Relaxed point defects in AgCu3In4Te8 (P1)

Each is one defect in a periodic cell, named by the atoms that it adds and removes. Nearby atoms may have rearranged, and its site needn't be the most stable one. Unless it was free, the lattice is the bulk crystal's, which may come from another functional.

Zn in place of one In atom (Ag6Cu18In23Te48Zn, charge -1), relaxed in r2SCAN+rVV10:
96
Lattice="9.3825 -1.3811 -11.2095 6.2563 -14.0063 -0.0492 -6.254 -8.3835 -11.2336" pbc="T T T"
Ag 3.129 -9.787 -22.429
Te 7.96 -23.059 -20.234
Te 4.826 -16.046 -20.229
In 9.384 -18.214 -19.629
In 6.239 -11.2 -19.616
Te 10.965 -20.374 -18.747
Te 7.826 -13.367 -18.745
Cu 6.258 -15.347 -18.208
Cu 3.143 -8.351 -18.16
Te 7.583 -17.474 -17.584
Te 4.476 -10.471 -17.539
Cu 6.246 -19.562 -16.885
Cu 3.124 -12.56 -16.871
Te 4.664 -14.559 -16.342
Te 1.53 -7.557 -16.311
In 3.123 -16.783 -15.517
In 9.387 -16.797 -15.514
In -0.015 -9.786 -15.488
In 6.302 -9.717 -15.5
Te 4.893 -18.872 -14.801
Te 11.16 -18.871 -14.805
Te 1.769 -11.87 -14.786
Te 8.025 -11.855 -14.772
In 3.129 -20.978 -14.132
In -0.009 -13.957 -14.11
In 6.275 -13.943 -14.115
In 3.141 -6.958 -14.075
Te 1.488 -16.19 -13.299
Te 7.745 -16.189 -13.302
Te 13.992 -16.208 -13.306
Te -1.66 -9.218 -13.274
Te 4.621 -9.196 -13.28
Te 10.776 -9.063 -13.32
Cu -0.005 -18.198 -12.733
Cu 6.254 -18.196 -12.734
Cu -3.171 -11.228 -12.748
Cu 3.122 -11.194 -12.713
Cu 9.401 -11.138 -12.722
Cu 6.286 -4.244 -12.682
Te 7.798 -6.224 -12.099
Te 1.458 -20.184 -12.015
Te -1.682 -13.184 -11.995
Te 4.592 -13.173 -11.999
Te 10.829 -13.153 -12.005
Te 1.45 -6.182 -11.967
Ag 12.472 -8.416 -11.263
Ag 3.139 -15.388 -11.243
Ag 9.409 -15.399 -11.246
Ag -0.019 -8.4 -11.214
Ag 6.276 -8.344 -11.24
Te -1.459 -17.503 -10.722
Te 4.803 -17.515 -10.717
Te -4.578 -10.527 -10.698
Te 1.673 -10.511 -10.694
Te 7.924 -10.499 -10.705
Te 4.822 -3.52 -10.684
In 9.334 -5.62 -9.866
In 3.129 -19.603 -9.822
In -0.012 -12.595 -9.824
In 6.264 -12.575 -9.812
In 12.508 -12.595 -9.817
In 3.125 -5.578 -9.778
Te 1.7 -14.669 -9.006
Te 7.959 -14.672 -9.013
Te -1.419 -7.666 -8.956
Te 4.832 -7.668 -8.995
In 6.247 -16.822 -8.404
In 3.114 -9.808 -8.384
In 9.374 -9.808 -8.405
In 6.243 -2.826 -8.364
Te 4.69 -11.989 -7.536
Te 10.939 -11.992 -7.535
Te 1.567 -4.99 -7.505
Te 7.833 -4.997 -7.532
Cu 3.133 -13.972 -6.977
Cu 9.379 -13.977 -6.975
Cu 6.258 -6.966 -6.963
Cu -0.009 -6.95 -6.913
Te 4.454 -16.097 -6.357
Te 1.336 -9.084 -6.343
Te 7.578 -9.098 -6.343
Te 4.44 -2.106 -6.313
Cu -0.006 -11.169 -5.645
Cu 6.239 -11.184 -5.64
Cu -3.098 -4.207 -5.601
Cu 3.096 -4.182 -5.59
Te 1.529 -13.174 -5.124
Te 7.768 -13.197 -5.119
Te 4.654 -6.185 -5.107
Te -1.509 -6.134 -4.99
In 6.289 -15.482 -4.28
In 3.072 -8.373 -4.214
Te 4.878 -10.47 -3.566
Te 1.683 -3.612 -3.516
In 3.143 -12.588 -2.885
Zn 0.001 -5.572 -2.883

Zn in place of one In atom (Ag6Cu18In23Te48Zn, atomic moments summing to 0.8 μB), relaxed in r2SCAN+rVV10:
96
Lattice="9.3825 -1.3811 -11.2095 6.2563 -14.0063 -0.0492 -6.254 -8.3835 -11.2336" pbc="T T T"
Te 7.964 -23.06 -20.241
Te 4.829 -16.05 -20.232
In 9.38 -18.214 -19.639
In 6.239 -11.204 -19.622
Te 10.964 -20.376 -18.751
Te 7.828 -13.371 -18.751
Cu 6.26 -15.349 -18.211
Cu 3.142 -8.351 -18.167
Te 7.579 -17.479 -17.589
Te 4.469 -10.474 -17.549
Cu 6.247 -19.566 -16.89
Cu 3.124 -12.566 -16.877
Te 4.666 -14.562 -16.347
Te 1.529 -7.56 -16.318
In 3.126 -16.788 -15.517
In 9.384 -16.799 -15.523
In -0.013 -9.791 -15.49
In 6.3 -9.726 -15.51
Te 4.899 -18.876 -14.806
Te 11.165 -18.874 -14.81
Te 1.776 -11.871 -14.791
Te 8.034 -11.854 -14.778
In 3.13 -20.979 -14.133
In -0.004 -13.962 -14.112
In 6.275 -13.951 -14.117
In 3.139 -6.965 -14.081
Te 1.49 -16.193 -13.303
Te 7.751 -16.192 -13.306
Te 13.995 -16.209 -13.312
Te -1.659 -9.221 -13.277
Te 4.628 -9.198 -13.284
Te 10.776 -9.06 -13.332
Cu -3.171 -11.231 -12.752
Cu -0.005 -18.199 -12.736
Cu 6.257 -18.197 -12.741
Cu 3.127 -11.194 -12.719
Cu 9.4 -11.136 -12.725
Cu 6.292 -4.247 -12.689
Te 7.799 -6.225 -12.111
Te 1.453 -20.187 -12.021
Te -1.682 -13.186 -12.002
Te 4.591 -13.175 -12.005
Te 10.827 -13.152 -12.008
Te 1.447 -6.184 -11.976
Ag 9.41 -15.399 -11.251
Ag 12.465 -8.412 -11.27
Ag 3.138 -15.39 -11.25
Ag -0.016 -8.402 -11.222
Ag 6.276 -8.34 -11.245
Ag 9.384 -1.407 -11.201
Te -1.464 -17.499 -10.733
Te 4.804 -17.514 -10.727
Te -4.58 -10.53 -10.706
Te 1.675 -10.51 -10.703
Te 7.923 -10.492 -10.711
Te 4.826 -3.518 -10.694
In 9.335 -5.628 -9.872
In 3.129 -19.601 -9.832
In -0.008 -12.598 -9.829
In 6.262 -12.576 -9.822
In 12.51 -12.595 -9.822
In 3.127 -5.582 -9.794
Te 1.702 -14.673 -9.013
Te 7.962 -14.671 -9.018
Te -1.419 -7.669 -8.969
Te 4.839 -7.667 -8.999
In 6.246 -16.818 -8.42
In 3.115 -9.809 -8.395
In 9.375 -9.811 -8.408
In 6.247 -2.825 -8.373
Te 4.692 -11.988 -7.54
Te 10.941 -11.994 -7.538
Te 1.568 -4.99 -7.511
Te 7.833 -4.998 -7.537
Cu 3.133 -13.97 -6.987
Cu 9.38 -13.976 -6.981
Cu 6.258 -6.965 -6.967
Cu -0.011 -6.95 -6.928
Te 4.449 -16.097 -6.366
Te 1.327 -9.084 -6.349
Te 7.575 -9.098 -6.346
Te 4.436 -2.105 -6.319
Cu -0.005 -11.173 -5.652
Cu 6.24 -11.186 -5.646
Cu -3.097 -4.207 -5.609
Cu 3.096 -4.183 -5.598
Te 1.531 -13.177 -5.132
Te 7.768 -13.199 -5.126
Te 4.653 -6.184 -5.113
Te -1.509 -6.138 -5.003
In 6.287 -15.484 -4.291
In 3.074 -8.383 -4.224
Te 4.885 -10.473 -3.571
Te 1.69 -3.608 -3.522
In 3.139 -12.59 -2.89
Zn 0 -5.579 -2.904
